Relaxed structures: C2/c Lu2SiO5(10-1) on I41/amd HfSiO4(100)

1 cell of Lu2SiO5(10-1) on 2 of HfSiO4(100), with [010] along [010]; the film is strained by −0.1% and −2.7% in the plane and +1.0% along its normal. The learned potential PET-MAD placed the film on the substrate, for up to three pairs of terminations. DFT then relaxed up to 6 Å on each side of the interface, with the rest of the substrate held and the rest of the film rigid, and the same atoms of each slab alone.

The interface (24 Hf, 32 Lu, 176 O and 40 Si atoms), relaxed in r2SCAN+rVV10:
272
Lattice="0 6.557 0 -11.925 0 0 0 0 53.76" pbc="T T F"
O -6.214 0.001 7.143
O -0.252 0.001 7.143
O -7.203 3.277 7.143
O -1.241 3.277 7.143
O -8.563 1.182 8.197
O -2.6 1.182 8.197
O -10.816 2.094 8.195
O -4.853 2.094 8.195
Si -5.999 3.277 8.2
Si -0.037 3.277 8.2
O -10.817 4.462 8.194
O -4.854 4.462 8.194
O -8.564 5.371 8.195
O -2.601 5.371 8.195
Si -7.418 6.555 8.2
Si -1.455 6.555 8.2
Hf -8.875 3.277 8.377
Hf -2.912 3.277 8.377
Hf -10.506 6.556 8.377
Hf -4.543 6.556 8.377
O -6.978 3.279 9.549
O -1.015 3.279 9.549
O -6.438 6.555 9.549
O -0.475 6.555 9.549
O -9.338 3.279 10.396
O -3.375 3.279 10.396
O -10.043 6.555 10.397
O -4.08 6.555 10.397
Hf -5.984 0 11.6
Hf -0.022 0 11.6
O -7.882 1.214 11.612
O -1.919 1.214 11.612
O -11.498 2.063 11.613
O -5.535 2.063 11.613
Si -10.425 3.277 11.609
Hf -7.432 3.279 11.6
Si -4.463 3.277 11.609
Hf -1.469 3.279 11.6
O -11.497 4.492 11.613
O -5.534 4.492 11.613
O -7.881 5.342 11.612
O -1.919 5.342 11.612
Si -8.953 6.556 11.608
Si -2.991 6.556 11.608
O -10.021 0 12.824
O -4.058 0 12.824
O -9.358 3.279 12.824
O -3.395 3.279 12.824
O -6.376 0 13.676
O -0.414 0 13.676
O -7.039 3.279 13.676
O -1.077 3.279 13.676
Hf -10.434 0 14.889
Si -7.453 0 14.889
Hf -4.472 0 14.889
Si -1.491 0 14.889
O -8.53 1.213 14.889
O -2.567 1.213 14.889
O -10.848 2.065 14.889
O -4.886 2.065 14.889
Hf -8.944 3.279 14.889
Si -5.963 3.279 14.889
Hf -2.981 3.279 14.889
Si 0 3.279 14.889
O -10.848 4.492 14.889
O -4.886 4.492 14.889
O -8.53 5.344 14.889
O -2.567 5.344 14.889
O -6.376 0 16.102
O -0.414 0 16.102
O -7.039 3.279 16.102
O -1.077 3.279 16.102
O -10.021 0 16.954
O -4.058 0 16.954
O -9.358 3.279 16.954
O -3.395 3.279 16.954
Si -8.944 0 18.168
Hf -5.963 0 18.168
Si -2.981 0 18.168
Hf 0 0 18.168
O -7.867 1.213 18.168
O -1.904 1.213 18.168
O -11.511 2.065 18.168
O -5.549 2.065 18.168
Si -10.434 3.279 18.168
Hf -7.453 3.279 18.168
Si -4.472 3.279 18.168
Hf -1.491 3.279 18.168
O -11.511 4.492 18.168
O -5.549 4.492 18.168
O -7.867 5.344 18.168
O -1.904 5.344 18.168
O -10.021 0 19.381
O -4.058 0 19.381
O -9.358 3.279 19.381
O -3.395 3.279 19.381
O -6.376 0 20.233
O -0.414 0 20.233
O -7.039 3.279 20.233
O -1.077 3.279 20.233
Hf -8.957 3.284 21.431
Si -5.957 3.279 21.433
O -10.858 4.489 21.423
O -4.882 4.486 21.433
O -8.521 5.348 21.431
O -2.562 5.34 21.429
Hf -10.418 6.55 21.426
Si -1.497 6.553 21.432
O -8.514 1.216 21.464
O -2.555 1.218 21.465
O -10.862 2.058 21.457
O -4.894 2.06 21.466
Hf -2.99 3.282 21.472
Si -0.012 3.277 21.454
Hf -4.464 6.549 21.478
Si -7.434 6.555 21.464
O -7.041 3.318 22.644
O -1.085 3.304 22.675
O -6.346 6.518 22.673
O -0.419 6.524 22.652
O -9.379 3.335 23.477
O -10.033 6.47 23.482
O -3.994 6.499 23.531
O -3.445 3.325 23.552
O -7.899 1.179 24.546
O -11.505 2.034 24.625
Hf -7.49 3.257 24.629
Hf -11.881 6.54 24.627
O -5.616 2.105 24.722
Si -8.965 6.516 24.722
Hf -5.957 0.016 24.799
O -1.854 1.172 24.826
Si -10.397 3.214 24.75
Si -4.474 3.27 24.823
Hf -1.486 3.277 24.779
O -11.451 4.465 24.843
O -7.891 5.297 24.752
Si -2.996 6.544 24.834
O -1.853 5.354 24.861
O -5.589 4.467 24.983
O -10.022 0.06 25.941
O -9.26 2.986 25.879
O -4.133 0.128 25.957
O -3.355 3.188 25.98
O -6.78 0.382 26.708
O -0.973 3.091 26.767
Lu -8.763 1.593 27.677
Lu -2.77 2.026 27.793
O -1.922 0.05 27.934
O -10.951 1.582 27.866
O -4.979 2.045 27.906
O -7.84 3.549 27.945
Si -5.864 0.688 28.029
Si -11.865 2.906 28.015
O -11.024 4.234 28.39
O -5.062 5.944 28.579
Lu -11.874 6.223 28.618
Lu -5.902 3.938 28.652
O -7.026 1.081 29.082
O -1.013 2.538 29.157
O -9.765 6.299 29.35
O -3.748 3.817 29.363
Lu -9.034 4.244 29.634
Lu -3.072 5.889 29.655
O -9.138 2.166 29.947
O -3.127 1.409 30.03
O -1.035 6.028 30.445
O -7.022 4.091 30.46
Si -9.567 0.746 30.618
Si -3.592 2.835 30.659
Lu -6.917 1.774 31.134
Lu -0.955 1.793 31.156
O -8.35 0.199 31.504
O -10.873 0.978 31.501
O -4.927 2.611 31.496
O -2.389 3.369 31.565
O -9.432 4.329 31.957
O -3.473 5.763 31.969
O -5.945 0.134 32.276
O -11.91 3.44 32.257
Lu -7.381 4.974 32.449
Lu -1.402 5.148 32.443
O -1.124 0.785 32.953
O -7.098 2.771 32.951
Si -10.61 4.012 33.03
Si -4.649 6.084 33.041
Lu -10.97 0.96 33.696
Lu -5.015 2.568 33.704
O -5.269 4.777 33.806
O -11.188 5.326 33.796
O -4.195 0.582 34.187
O -10.199 2.979 34.202
O -8.9 0.566 34.307
O -2.976 2.967 34.316
O -7.912 4.776 34.709
O -1.907 5.33 34.705
Lu -2.157 0.98 34.802
Lu -8.131 2.587 34.811
Si -2.526 4.019 35.465
Si -8.49 6.091 35.477
O -0.073 0.778 35.557
O -6.051 2.759 35.553
Lu -5.788 5.008 36.044
Lu -11.721 5.096 36.042
O -7.209 0.166 36.227
O -1.238 3.439 36.234
O -3.709 4.332 36.496
O -9.646 5.681 36.511
O -2.457 1.137 36.978
O -8.396 2.486 36.992
O -4.896 0.101 37.261
O -10.867 3.386 37.254
Lu -0.386 1.735 37.449
Lu -6.316 1.815 37.444
O -6.054 4.063 37.935
O -0.103 6.049 37.933
Si -3.615 0.733 38.013
Si -9.579 2.806 38.024
Lu -3.975 4.238 38.679
Lu -9.945 5.847 38.687
O -10.199 1.499 38.788
O -4.194 2.048 38.778
O -9.125 3.86 39.169
O -3.204 6.258 39.184
O -1.906 3.845 39.289
O -7.906 6.246 39.298
O -0.918 1.498 39.692
O -6.838 2.051 39.688
Lu -7.088 4.259 39.784
Lu -1.136 5.866 39.793
Si -7.456 0.741 40.447
Si -1.495 2.812 40.46
O -5.003 4.056 40.54
O -10.981 6.038 40.536
Lu -10.718 1.73 41.026
Lu -4.726 1.817 41.024
O -6.165 0.105 41.183
O -0.205 3.428 41.208
O -8.616 1.093 41.505
O -2.653 2.467 41.522
O -7.301 4.259 41.953
O -1.342 5.837 41.959
O -3.846 0.158 42.24
O -9.813 3.388 42.227
Lu -5.255 5.004 42.414
Lu -11.217 5.101 42.421
Si -8.517 4.016 42.943
O -11.04 0.87 43.022
O -5.075 2.671 43.021
Si -2.553 6.082 42.956
O -3.128 4.69 43.577
O -9.092 5.41 43.563
Lu -8.921 1.034 43.817
Lu -2.962 2.508 43.828
O -2.218 0.452 44.247
O -8.187 3.093 44.24
O -5.803 4.977 44.5
O -11.764 5.125 44.505
O -6.977 0.768 44.942
Lu -0.075 0.777 44.901
Lu -6.044 2.772 44.894
O -1.015 2.776 44.946
O -10.015 0.498 45.589
O -4.061 3.041 45.595
Si -0.429 4.119 45.704
Lu -9.516 5.011 45.746
Si -6.392 5.982 45.699
Lu -3.557 5.083 45.757
O -1.567 5.021 46.409
O -7.527 5.075 46.401
O -11.022 3.777 46.536
O -5.062 6.319 46.538

The strained slab of C2/c Lu2SiO5(10-1) alone (32 Lu, 80 O and 16 Si atoms), relaxed in r2SCAN+rVV10:
128
Lattice="0 6.557 0 -11.925 0 0 0 0 33.6" pbc="T T F"
O -7.009 0.463 7.114
O -1.048 3.048 7.116
O -4.497 1.632 7.197
O -10.46 1.878 7.195
Lu -8.493 1.757 7.83
Lu -2.532 1.754 7.836
Si -5.673 0.821 7.936
Si -11.636 2.687 7.936
O -8.017 3.783 8.026
O -2.058 6.283 8.028
Lu -6.061 4.071 8.729
Lu -0.101 5.991 8.728
O -11.08 4.006 8.758
O -5.117 6.058 8.756
O -0.3 1.619 9.078
O -6.26 1.888 9.08
O -3.922 3.731 9.337
O -9.888 6.331 9.336
Lu -9.124 4.29 9.775
Lu -3.165 5.774 9.775
O -2.978 1.395 9.989
O -8.936 2.11 9.982
Si -9.528 0.721 10.608
Si -3.568 2.786 10.613
O -7.022 4.116 10.57
O -1.063 5.953 10.569
Lu -0.863 1.715 11.158
Lu -6.827 1.795 11.161
O -8.228 0.083 11.315
O -2.265 3.421 11.318
O -10.737 0.994 11.609
O -4.778 2.519 11.614
O -9.416 4.327 12.036
O -3.462 5.71 12.044
O -11.889 3.396 12.33
O -5.925 0.124 12.352
Lu -7.355 4.969 12.516
Lu -1.389 5.095 12.509
O -1.103 0.762 13.015
O -7.077 2.748 13.013
Si -10.588 3.989 13.093
Si -4.628 6.061 13.103
Lu -10.948 0.937 13.758
Lu -4.994 2.545 13.767
O -5.248 4.754 13.868
O -11.167 5.303 13.858
O -4.174 0.559 14.249
O -10.178 2.957 14.264
O -8.879 0.543 14.369
O -2.955 2.945 14.378
O -7.891 4.753 14.772
O -1.886 5.307 14.768
Lu -2.136 0.957 14.864
Lu -8.11 2.564 14.873
Si -2.505 3.996 15.527
Si -8.469 6.068 15.539
O -0.052 0.755 15.619
O -6.03 2.736 15.615
Lu -5.767 4.985 16.106
Lu -11.7 5.073 16.104
O -7.188 0.143 16.29
O -1.217 3.416 16.297
O -3.688 4.309 16.559
O -9.625 5.659 16.573
O -2.436 1.114 17.04
O -8.375 2.463 17.054
O -4.875 0.078 17.324
O -10.846 3.363 17.316
Lu -0.365 1.712 17.512
Lu -6.295 1.792 17.506
O -6.033 4.04 17.997
O -0.082 6.026 17.996
Si -3.594 0.711 18.075
Si -9.558 2.783 18.086
Lu -3.954 4.215 18.741
Lu -9.924 5.824 18.749
O -4.172 2.025 18.841
O -10.178 1.476 18.85
O -9.104 3.837 19.232
O -3.183 6.235 19.246
O -1.884 3.822 19.352
O -7.885 6.223 19.361
O -0.896 1.475 19.754
O -6.816 2.028 19.75
Lu -7.066 4.236 19.847
Lu -1.115 5.843 19.856
Si -7.435 0.718 20.51
Si -1.474 2.789 20.522
O -4.982 4.033 20.602
O -10.96 6.015 20.598
Lu -10.697 1.707 21.089
Lu -4.705 1.794 21.087
O -6.144 0.082 21.246
O -0.184 3.405 21.271
O -8.595 1.071 21.568
O -2.632 2.444 21.584
O -7.28 4.237 22.016
O -1.321 5.814 22.021
O -3.825 0.135 22.302
O -9.792 3.365 22.289
Lu -5.234 4.981 22.477
Lu -11.196 5.078 22.483
Si -8.496 3.993 23.006
Si -2.532 6.059 23.018
O -11.019 0.847 23.084
O -5.054 2.648 23.083
O -3.107 4.667 23.64
O -9.071 5.387 23.626
Lu -8.9 1.011 23.88
Lu -2.941 2.485 23.89
O -2.197 0.429 24.31
O -8.166 3.07 24.302
O -5.782 4.954 24.562
O -11.743 5.102 24.568
O -6.955 0.745 25.004
Lu -0.054 0.754 24.963
Lu -6.023 2.749 24.956
O -0.994 2.753 25.008
O -9.994 0.475 25.651
O -4.04 3.018 25.657
Si -0.408 4.096 25.766
Lu -9.495 4.988 25.808
Lu -3.535 5.06 25.819
Si -6.371 5.959 25.761
O -1.545 4.998 26.471
O -7.506 5.052 26.464
O -11.001 3.754 26.599
O -5.041 6.296 26.6
